Relaxed structures from a DFT study of perovskite SrTiO3 with 2 In for Ti and 1 O vacancy in 8 formula units; lowest arrangement found, stress-free

They can include metastable forms, forms that only their symmetry keeps from distorting, and reference structures, such as a clean host or a free molecule. Many lattices were held, and may come from another functional. Learned potentials proposed many of the starting structures, and made any amorphous part.

A crystal, started in the perovskite structure (2 In, 23 O, 8 Sr and 6 Ti atoms), loosely relaxed in PBEsol with the lattice free:
39
Lattice="7.9162 0.0004 -0.0057 0.0004 7.9785 0.0099 -0.0057 0.0099 7.8769" pbc="T T T"
O 6.137 5.856 0.192
O 1.978 0.01 1.689
O 4.216 2.481 1.85
O 4.015 6.057 1.83
In 1.965 2.097 1.936
O 7.669 2.497 1.852
Ti 1.894 6.033 2.044
Ti 5.862 6.17 2.019
Ti 5.938 1.85 2.075
O 0.011 6.097 2.119
O 2.005 4.193 2.227
O 5.92 0.008 2.324
O 5.872 5.36 3.691
O 5.942 2.19 3.887
O 2.098 6.298 3.941
O 2.001 1.826 3.999
Sr 0.019 3.927 3.983
Sr 3.913 3.874 3.989
Sr 3.882 0.025 4.102
Sr 0.112 7.962 4.067
O 6.037 0.029 5.572
O 2.06 4.046 5.701
O 0.09 5.934 5.745
Ti 1.908 1.941 5.925
O 3.967 1.864 5.892
O 0.019 2.068 5.905
Ti 1.975 5.915 5.905
In 5.927 5.902 5.856
Ti 5.875 1.913 6.034
O 3.871 6.136 6.01
O 1.881 0.055 6.102
O 5.844 3.806 6.172
Sr 0.046 4.007 7.743
O 2.026 2.329 7.756
Sr 3.834 4.11 7.814
O 1.862 5.841 7.849
Sr 0.026 7.84 7.821
Sr 3.807 7.971 7.827
O 5.95 1.541 7.867

A crystal, started in the perovskite structure (2 In, 23 O, 8 Sr and 6 Ti atoms), relaxed in PBEsol with the lattice free:
39
Lattice="7.8137 0.0228 -0.004 0.0227 7.8842 -0.0092 -0.0039 -0.0093 7.9998" pbc="T T T"
O 4.121 1.965 1.695
O 1.634 3.983 1.915
O 0.095 6.288 1.873
O 7.588 1.294 2.036
In 1.922 1.896 1.989
In 5.88 5.884 2.003
O 2.428 7.726 2.035
Ti 5.936 2.149 2.094
O 6.383 3.873 2.092
O 3.869 5.443 2.064
Ti 1.958 5.903 2.093
O 5.705 1.903 3.936
O 1.871 5.851 4.001
O 2.1 2.04 4.079
Sr 3.847 3.949 4.128
Sr 0.091 4.003 4.128
O 5.921 6.232 4.061
Sr 0.03 7.865 4.125
Sr 3.832 0.054 4.163
O 7.813 2.126 5.799
O 1.891 0.014 5.944
O 5.787 4.04 5.894
O 3.9 6.034 5.882
Ti 1.908 1.998 5.992
O 2.037 3.972 6.036
Ti 5.836 5.933 5.986
O 5.941 0.104 6.054
O 3.92 1.957 6.124
Ti 5.858 1.969 6.095
Ti 1.96 5.924 6.066
O 7.821 5.887 6.052
Sr 3.781 0.027 7.885
O 1.773 1.915 7.875
O 6.069 2.099 7.928
Sr 0.06 3.981 7.935
O 2.049 5.951 7.924
O 5.734 6.085 7.912
Sr 0.039 7.858 7.894
Sr 3.83 3.929 7.981

A crystal, started in the perovskite structure (2 In, 23 O, 8 Sr and 6 Ti atoms), relaxed in r2SCAN+rVV10 with the lattice free:
39
Lattice="7.8311 0.015 -0.0029 0.0149 7.8834 -0.0059 -0.0028 -0.0059 8.0061" pbc="T T T"
O 4.113 1.97 1.782
O 1.639 3.986 1.94
O 0.086 6.288 1.916
O 7.608 1.309 2.021
In 1.916 1.903 1.992
O 3.877 5.489 2.042
In 5.893 5.887 2.003
O 2.392 7.736 2.019
Ti 5.946 2.145 2.088
O 6.369 3.872 2.07
Ti 1.955 5.908 2.088
O 5.765 1.91 3.949
O 1.902 5.867 4.007
Sr 3.839 0.047 4.148
O 2.05 2.02 4.085
Sr 3.858 3.942 4.105
Sr 0.081 3.995 4.125
O 5.905 6.195 4.065
Sr 0.034 7.867 4.125
O 7.825 2.119 5.862
O 5.794 4.03 5.927
O 3.907 6.028 5.922
O 1.898 0.012 5.964
O 5.95 0.095 6.043
Ti 1.924 1.996 5.999
O 2.04 3.97 6.025
Ti 5.85 5.928 5.993
O 7.835 5.878 6.035
O 3.924 1.95 6.091
Ti 5.874 1.958 6.092
Ti 1.966 5.92 6.065
Sr 3.807 0.028 7.9
O 1.821 1.938 7.887
Sr 0.056 3.979 7.933
O 2.02 5.935 7.932
O 5.783 6.088 7.924
Sr 0.046 7.855 7.902
O 6.02 2.055 7.95
Sr 3.845 3.928 7.982

A crystal, started in the perovskite structure (2 In, 23 O, 8 Sr and 6 Ti atoms), relaxed in LDA with the lattice free:
39
Lattice="7.7406 0.0183 -0.0013 0.0183 7.8024 -0.0139 -0.0011 -0.014 7.9107" pbc="T T T"
O 4.065 1.987 1.683
O 1.595 3.944 1.916
O 0.091 6.25 1.87
O 7.526 1.277 2.027
In 1.901 1.876 1.967
Ti 5.881 2.125 2.043
O 6.341 3.834 2.037
O 3.831 5.37 2.042
Ti 1.938 5.84 2.036
In 5.823 5.825 1.975
O 2.431 7.648 2.009
O 5.645 1.894 3.896
O 2.076 2.002 4.035
O 1.856 5.8 3.969
O 5.861 6.127 4.017
Sr 3.798 0.042 4.119
Sr 3.815 3.896 4.066
Sr 0.089 3.96 4.067
Sr 0.034 7.774 4.072
O 7.732 2.107 5.737
O 3.861 5.97 5.828
O 1.863 0.006 5.893
Ti 1.903 1.973 5.925
O 5.712 3.975 5.866
Ti 5.787 5.872 5.922
O 5.894 0.085 5.961
Ti 5.811 1.945 6.006
O 2.027 3.922 5.964
O 7.741 5.798 5.992
Ti 1.945 5.858 5.977
O 3.876 1.911 6.058
Sr 3.754 0.029 7.799
O 1.744 1.901 7.792
Sr 0.066 3.922 7.83
O 5.677 6.051 7.83
Sr 0.033 7.775 7.799
O 6.008 2.021 7.857
Sr 3.804 3.89 7.876
O 2.022 5.872 7.854
